Relaxed structures from a DFT study of SiMe3(NMe2) adsorbed on bare Pd(111)

They can include metastable forms and reference structures, such as a clean host or a free molecule. Learned potentials proposed many of the starting structures, and made any amorphous part.

A slab (C5H15NPd64Si), relaxed in r2SCAN+rVV10 with the first 32 atoms held:
86
Lattice="11.0037 0 0 -5.5019 9.5295 0 0 0 28" pbc="T T F"
Pd 0 1.589 5
Pd 2.751 1.589 5
Pd 5.503 1.589 5
Pd 8.254 1.589 5
Pd -1.375 3.971 5
Pd 1.375 3.971 5
Pd 4.127 3.971 5
Pd 6.878 3.971 5
Pd -2.751 6.354 5
Pd 0 6.354 5
Pd 2.751 6.354 5
Pd 5.503 6.354 5
Pd -4.127 8.736 5
Pd -1.375 8.736 5
Pd 1.375 8.736 5
Pd 4.127 8.736 5
Pd 1.375 0.794 7.246
Pd 4.127 0.794 7.246
Pd 6.878 0.794 7.246
Pd 9.629 0.794 7.246
Pd 0 3.177 7.246
Pd 2.751 3.177 7.246
Pd 5.503 3.177 7.246
Pd 8.254 3.177 7.246
Pd -1.375 5.559 7.246
Pd 1.375 5.559 7.246
Pd 4.127 5.559 7.246
Pd 6.878 5.559 7.246
Pd -2.751 7.942 7.246
Pd 0 7.942 7.246
Pd 2.751 7.942 7.246
Pd 5.503 7.942 7.246
Pd 8.254 0.002 9.475
Pd -1.37 2.381 9.476
Pd 1.378 2.382 9.477
Pd 4.127 2.38 9.471
Pd 6.883 2.401 9.515
Pd -0.003 4.763 9.473
Pd 2.755 4.766 9.47
Pd 5.522 4.755 9.513
Pd 8.239 4.752 9.524
Pd -4.123 7.147 9.473
Pd -1.376 7.141 9.474
Pd 1.378 7.146 9.475
Pd 4.13 7.144 9.474
Pd -5.501 9.527 9.478
Pd -2.747 9.527 9.479
Pd 0.005 9.528 9.471
Pd 0.019 1.575 11.738
Pd 2.757 1.578 11.736
Pd 5.501 1.562 11.714
Pd 8.276 1.563 11.726
Pd -1.343 3.963 11.73
Pd 1.392 3.965 11.729
Pd 4.115 3.964 11.714
Pd -2.73 6.368 11.73
Pd 0.022 6.355 11.732
Pd 2.761 6.352 11.738
Pd 5.505 6.368 11.722
Pd -4.115 8.737 11.737
Pd -1.36 8.729 11.733
Pd 1.391 8.725 11.737
Pd 4.139 8.73 11.74
Pd 6.894 3.967 11.932
H -0.893 4.397 13.832
H -3.215 6.746 13.873
H 5.678 1.973 13.953
H 4.539 4.053 13.982
N 6.637 3.848 14.195
H 5.41 5.581 14.229
H 7.41 1.873 14.329
H -1.432 2.791 14.38
C 6.491 2.42 14.549
C 5.368 4.531 14.527
C -1.371 3.846 14.663
C -3.053 6.439 14.922
Si 7.999 4.593 15.139
H -2.097 6.869 15.23
H -0.677 3.918 15.508
H -3.843 6.906 15.516
H 6.231 2.3 15.609
H 5.146 4.46 15.601
C 7.712 4.198 16.95
H 7.877 3.143 17.176
H 6.718 4.473 17.306
H -2.57 4.771 17.539

A slab (C5H15NPd64Si), relaxed in r2SCAN+rVV10 with the first 32 atoms held:
86
Lattice="11.0037 0 0 -5.5019 9.5295 0 0 0 28" pbc="T T F"
Pd 0 1.589 5
Pd 2.751 1.589 5
Pd 5.503 1.589 5
Pd 8.254 1.589 5
Pd -1.375 3.971 5
Pd 1.375 3.971 5
Pd 4.127 3.971 5
Pd 6.878 3.971 5
Pd -2.751 6.354 5
Pd 0 6.354 5
Pd 2.751 6.354 5
Pd 5.503 6.354 5
Pd -4.127 8.736 5
Pd -1.375 8.736 5
Pd 1.375 8.736 5
Pd 4.127 8.736 5
Pd 1.375 0.794 7.246
Pd 4.127 0.794 7.246
Pd 6.878 0.794 7.246
Pd 9.629 0.794 7.246
Pd 0 3.177 7.246
Pd 2.751 3.177 7.246
Pd 5.503 3.177 7.246
Pd 8.254 3.177 7.246
Pd -1.375 5.559 7.246
Pd 1.375 5.559 7.246
Pd 4.127 5.559 7.246
Pd 6.878 5.559 7.246
Pd -2.751 7.942 7.246
Pd 0 7.942 7.246
Pd 2.751 7.942 7.246
Pd 5.503 7.942 7.246
Pd 2.754 0.019 9.52
Pd 8.254 0 9.476
Pd -1.368 2.381 9.474
Pd 1.393 2.37 9.524
Pd 4.111 2.371 9.508
Pd 6.877 2.384 9.472
Pd -2.748 4.763 9.477
Pd 0.003 4.761 9.476
Pd 2.751 4.765 9.471
Pd 5.505 4.762 9.472
Pd -4.122 7.15 9.473
Pd -1.376 7.148 9.474
Pd 1.375 7.144 9.477
Pd 4.13 7.144 9.477
Pd -5.501 9.528 9.476
Pd 0.005 9.526 9.471
Pd -0.012 1.584 11.73
Pd 5.533 1.582 11.713
Pd 8.257 1.581 11.731
Pd -1.372 3.97 11.738
Pd 1.372 3.984 11.729
Pd 4.147 3.984 11.712
Pd 6.892 3.967 11.74
Pd -2.74 6.34 11.736
Pd 0.01 6.346 11.739
Pd 5.512 6.345 11.734
Pd 2.759 6.352 11.733
Pd -4.124 8.709 11.727
Pd -1.357 8.708 11.725
Pd 1.388 8.723 11.736
Pd 4.127 8.721 11.732
Pd 2.758 1.578 11.932
H -0.424 1.012 13.822
H -3.55 8.291 13.864
H 5.113 1.601 13.977
H 3.883 3.624 13.957
H 4.315 0.034 14.234
N 3.008 1.709 14.197
H 2.147 3.647 14.325
H 0.029 2.635 14.402
C 4.309 1.086 14.526
C 3.089 3.142 14.549
C 0.018 1.574 14.667
C -3.692 8.589 14.919
Si 1.684 0.9 15.141
H -4.618 8.117 15.256
H -0.677 1.452 15.504
H -2.865 8.156 15.488
H 4.531 1.173 15.599
H 3.337 3.274 15.611
C 1.956 1.301 16.953
H 1.748 2.347 17.184
H 2.962 1.065 17.305
H 1.26 0.695 17.54

A slab (C5H15NPd64Si), relaxed in r2SCAN+rVV10 with the first 32 atoms held:
86
Lattice="11.0037 0 0 -5.5019 9.5295 0 0 0 28" pbc="T T F"
Pd 0 1.589 5
Pd 2.751 1.589 5
Pd 5.503 1.589 5
Pd 8.254 1.589 5
Pd -1.375 3.971 5
Pd 1.375 3.971 5
Pd 4.127 3.971 5
Pd 6.878 3.971 5
Pd -2.751 6.354 5
Pd 0 6.354 5
Pd 2.751 6.354 5
Pd 5.503 6.354 5
Pd -4.127 8.736 5
Pd -1.375 8.736 5
Pd 1.375 8.736 5
Pd 4.127 8.736 5
Pd 1.375 0.794 7.246
Pd 4.127 0.794 7.246
Pd 6.878 0.794 7.246
Pd 9.629 0.794 7.246
Pd 0 3.177 7.246
Pd 2.751 3.177 7.246
Pd 5.503 3.177 7.246
Pd 8.254 3.177 7.246
Pd -1.375 5.559 7.246
Pd 1.375 5.559 7.246
Pd 4.127 5.559 7.246
Pd 6.878 5.559 7.246
Pd -2.751 7.942 7.246
Pd 0 7.942 7.246
Pd 2.751 7.942 7.246
Pd 5.503 7.942 7.246
Pd 0.001 0.002 9.476
Pd 8.258 0 9.471
Pd -1.37 2.401 9.515
Pd 1.381 2.381 9.475
Pd 4.129 2.382 9.476
Pd 6.878 2.381 9.471
Pd -2.731 4.755 9.513
Pd -0.013 4.752 9.524
Pd 2.748 4.764 9.473
Pd 5.506 4.767 9.47
Pd -4.123 7.145 9.475
Pd -1.371 7.148 9.473
Pd 1.375 7.142 9.473
Pd 4.129 7.146 9.475
Pd -2.749 9.527 9.477
Pd 0.004 9.527 9.479
Pd 0.023 1.564 11.727
Pd 2.77 1.576 11.736
Pd 5.508 1.579 11.736
Pd 8.253 1.563 11.716
Pd 1.408 3.964 11.729
Pd 4.144 3.966 11.73
Pd 6.866 3.965 11.715
Pd -2.747 6.37 11.721
Pd 0.022 6.368 11.73
Pd 2.773 6.355 11.733
Pd 5.512 6.352 11.738
Pd -4.114 8.731 11.74
Pd -1.363 8.738 11.738
Pd 1.391 8.73 11.733
Pd 4.142 8.725 11.738
Pd -1.358 3.969 11.932
H 1.892 4.243 13.843
H -0.33 6.707 13.879
H 8.328 2.05 13.951
H 7.301 4.19 13.982
N -1.618 3.87 14.195
H -2.749 5.668 14.228
H -0.952 1.858 14.332
H 1.257 2.665 14.363
C 9.162 2.452 14.548
C 8.156 4.622 14.526
C 1.375 3.71 14.663
C -0.17 6.388 14.926
Si -0.218 4.542 15.138
H 0.814 6.765 15.219
H 2.063 3.732 15.515
H -0.923 6.896 15.533
H 8.894 2.347 15.608
H 7.932 4.563 15.601
C -0.525 4.161 16.949
H -0.42 3.098 17.174
H -1.503 4.491 17.305
H 0.228 4.693 17.538

A slab (C5H15NPd64Si), relaxed in r2SCAN+rVV10 with the first 32 atoms held:
86
Lattice="11.0037 0 0 -5.5019 9.5295 0 0 0 28" pbc="T T F"
Pd 0 1.589 5
Pd 2.751 1.589 5
Pd 5.503 1.589 5
Pd 8.254 1.589 5
Pd -1.375 3.971 5
Pd 1.375 3.971 5
Pd 4.127 3.971 5
Pd 6.878 3.971 5
Pd -2.751 6.354 5
Pd 0 6.354 5
Pd 2.751 6.354 5
Pd 5.503 6.354 5
Pd -4.127 8.736 5
Pd -1.375 8.736 5
Pd 1.375 8.736 5
Pd 4.127 8.736 5
Pd 1.375 0.794 7.246
Pd 4.127 0.794 7.246
Pd 6.878 0.794 7.246
Pd 9.629 0.794 7.246
Pd 0 3.177 7.246
Pd 2.751 3.177 7.246
Pd 5.503 3.177 7.246
Pd 8.254 3.177 7.246
Pd -1.375 5.559 7.246
Pd 1.375 5.559 7.246
Pd 4.127 5.559 7.246
Pd 6.878 5.559 7.246
Pd -2.751 7.942 7.246
Pd 0 7.942 7.246
Pd 2.751 7.942 7.246
Pd 5.503 7.942 7.246
Pd 0.003 -0.001 9.478
Pd 5.502 0 9.487
Pd 8.256 -0.001 9.482
Pd -1.376 2.382 9.482
Pd 1.373 2.384 9.474
Pd 4.132 2.382 9.479
Pd 6.874 2.376 9.489
Pd -2.748 4.763 9.479
Pd 0 4.766 9.482
Pd 2.753 4.763 9.478
Pd 5.506 4.764 9.481
Pd -4.124 7.144 9.481
Pd 1.378 7.145 9.481
Pd 4.129 7.146 9.481
Pd -1.372 7.153 9.488
Pd -2.747 9.526 9.479
Pd 0.008 1.582 11.74
Pd 2.755 1.586 11.716
Pd 8.269 1.583 11.743
Pd -1.364 3.964 11.744
Pd 1.385 3.967 11.74
Pd 4.136 3.973 11.734
Pd 6.894 3.972 11.739
Pd -2.744 6.338 11.739
Pd 0.013 6.341 11.743
Pd 5.51 6.348 11.741
Pd 2.761 6.35 11.74
Pd -4.124 8.726 11.734
Pd 1.39 8.727 11.736
Pd 4.134 8.728 11.74
Pd 5.518 1.592 11.763
Pd -1.371 8.719 11.763
H 5.229 1.678 13.707
H -1.594 8.912 13.712
H 1.143 0.624 13.925
H 2.776 3.455 13.934
C 5.154 1.572 14.848
C -1.538 9.033 14.852
C 1.025 0.801 15.008
C 2.558 3.462 15.015
H 6.058 1.032 15.145
H 0.116 1.397 15.135
H 1.585 3.948 15.14
H -0.616 8.524 15.149
N 3.967 0.879 15.219
H 5.181 2.588 15.238
H -2.402 8.499 15.245
H 3.307 4.094 15.497
H -4.647 9.362 15.483
Si 2.493 1.726 15.691
C 2.401 1.774 17.556
H 1.498 2.293 17.888
H 2.38 0.766 17.977
H 3.262 2.295 17.98

A slab (C5H15NPd64Si), relaxed in rev-vdW-DF2 with the first 32 atoms held:
86
Lattice="11.0752 0 0 -5.5376 9.5914 0 0 0 28.182" pbc="T T F"
Pd 0 1.599 5.033
Pd 2.769 1.599 5.033
Pd 5.539 1.599 5.033
Pd 8.308 1.599 5.033
Pd -1.384 3.997 5.033
Pd 1.384 3.997 5.033
Pd 4.154 3.997 5.033
Pd 6.923 3.997 5.033
Pd -2.769 6.395 5.033
Pd 0 6.395 5.033
Pd 2.769 6.395 5.033
Pd 5.539 6.395 5.033
Pd -4.154 8.793 5.033
Pd -1.384 8.793 5.033
Pd 1.384 8.793 5.033
Pd 4.154 8.793 5.033
Pd 1.384 0.799 7.293
Pd 4.154 0.799 7.293
Pd 6.923 0.799 7.293
Pd 9.692 0.799 7.293
Pd 0 3.198 7.293
Pd 2.769 3.198 7.293
Pd 5.539 3.198 7.293
Pd 8.308 3.198 7.293
Pd -1.384 5.595 7.293
Pd 1.384 5.595 7.293
Pd 4.154 5.595 7.293
Pd 6.923 5.595 7.293
Pd -2.769 7.994 7.293
Pd 0 7.994 7.293
Pd 2.769 7.994 7.293
Pd 5.539 7.994 7.293
Pd 2.768 0.001 9.539
Pd 5.539 0.001 9.53
Pd 8.303 0.004 9.535
Pd 11.071 0.001 9.538
Pd -1.384 2.399 9.534
Pd 1.382 2.401 9.537
Pd 4.149 2.399 9.529
Pd -0.008 4.798 9.533
Pd 2.768 4.8 9.53
Pd -4.155 7.197 9.531
Pd -1.389 7.191 9.533
Pd 1.382 7.195 9.536
Pd 4.152 7.194 9.535
Pd 6.923 2.42 9.574
Pd 5.554 4.788 9.575
Pd 8.286 4.786 9.581
Pd 0.008 1.594 11.809
Pd 2.765 1.595 11.808
Pd 5.527 1.581 11.781
Pd 8.32 1.583 11.795
Pd -1.365 3.996 11.797
Pd 1.389 3.997 11.802
Pd 4.135 3.995 11.783
Pd -2.759 6.413 11.795
Pd 0.01 6.4 11.804
Pd 2.77 6.399 11.809
Pd 5.533 6.413 11.792
Pd -4.152 8.799 11.807
Pd -1.379 8.792 11.804
Pd 1.389 8.789 11.807
Pd 4.156 8.793 11.812
Pd 6.932 4 12.024
H -0.987 4.264 13.948
H 5.755 1.959 14.049
H -3.066 6.766 13.977
H 4.565 4.03 14.065
N 6.671 3.861 14.328
H 7.498 1.896 14.437
H 5.404 5.577 14.381
C 5.377 4.511 14.648
C 6.558 2.42 14.66
H -1.434 2.771 14.825
C -1.41 3.868 14.898
C -3.083 6.481 15.052
Si 8.013 4.633 15.307
H -2.181 6.919 15.509
H -3.963 6.964 15.504
H 6.293 2.275 15.725
H -0.689 4.136 15.689
H 5.127 4.4 15.721
C 7.658 4.282 17.125
H 7.757 3.217 17.379
H 6.663 4.622 17.446
H -2.677 4.832 17.728

A slab (C5H15NPd64Si), relaxed in vdW-DF2 with the first 32 atoms held:
86
Lattice="11.5682 0 0 -5.7841 10.0183 0 0 0 29.4364" pbc="T T F"
Pd 0 1.671 5.257
Pd 2.892 1.671 5.257
Pd 5.785 1.671 5.257
Pd 8.677 1.671 5.257
Pd -1.446 4.175 5.257
Pd 1.445 4.175 5.257
Pd 4.339 4.175 5.257
Pd 7.231 4.175 5.257
Pd -2.892 6.68 5.257
Pd 0 6.68 5.257
Pd 2.892 6.68 5.257
Pd 5.785 6.68 5.257
Pd -4.339 9.184 5.257
Pd -1.446 9.184 5.257
Pd 1.445 9.184 5.257
Pd 4.339 9.184 5.257
Pd 1.445 0.835 7.618
Pd 4.339 0.835 7.618
Pd 7.231 0.835 7.618
Pd 10.123 0.835 7.618
Pd 0 3.34 7.618
Pd 2.892 3.34 7.618
Pd 5.785 3.34 7.618
Pd 8.677 3.34 7.618
Pd -1.446 5.844 7.618
Pd 1.445 5.844 7.618
Pd 4.339 5.844 7.618
Pd 7.231 5.844 7.618
Pd -2.892 8.349 7.618
Pd 0 8.349 7.618
Pd 2.892 8.349 7.618
Pd 5.785 8.349 7.618
Pd 4.334 2.506 9.948
Pd 2.892 0.001 9.96
Pd 5.787 0.001 9.95
Pd 8.672 0.005 9.957
Pd 11.565 0 9.96
Pd -1.444 2.504 9.954
Pd 1.444 2.508 9.959
Pd 7.233 2.532 10.002
Pd -0.007 5.011 9.955
Pd 2.892 5.014 9.951
Pd 5.806 4.999 10.004
Pd 8.654 4.996 10.005
Pd -4.34 7.517 9.952
Pd -1.448 7.511 9.953
Pd 1.446 7.515 9.959
Pd 4.338 7.512 9.956
Pd 0.012 1.664 12.331
Pd 2.892 1.665 12.329
Pd 5.776 1.651 12.295
Pd 8.693 1.653 12.317
Pd -1.42 4.171 12.312
Pd 1.454 4.174 12.325
Pd 4.32 4.171 12.299
Pd -2.877 6.698 12.305
Pd 0.015 6.682 12.327
Pd 2.897 6.681 12.332
Pd 5.782 6.698 12.314
Pd -4.333 9.19 12.328
Pd -1.435 9.183 12.327
Pd 1.455 9.18 12.33
Pd 4.344 9.183 12.333
Pd 7.246 4.18 12.578
H -1.354 3.998 14.689
H -2.952 6.829 14.678
H 6.045 2.144 14.804
H 4.869 4.242 14.801
H 7.765 2.056 15.208
N 6.962 4.037 15.159
H 5.694 5.758 15.188
C 6.831 2.57 15.437
C 5.643 4.696 15.429
C -3.154 6.639 15.741
C -1.629 3.922 15.75
H -1.649 2.861 16.011
H -4.068 7.178 16.006
Si 8.316 4.799 16.123
H -0.824 4.391 16.325
H -2.33 7.083 16.309
H 6.56 2.381 16.485
H 5.34 4.575 16.478
C 7.929 4.588 17.971
H 7.861 3.538 18.265
H 6.997 5.081 18.26
H -2.836 5.041 18.561
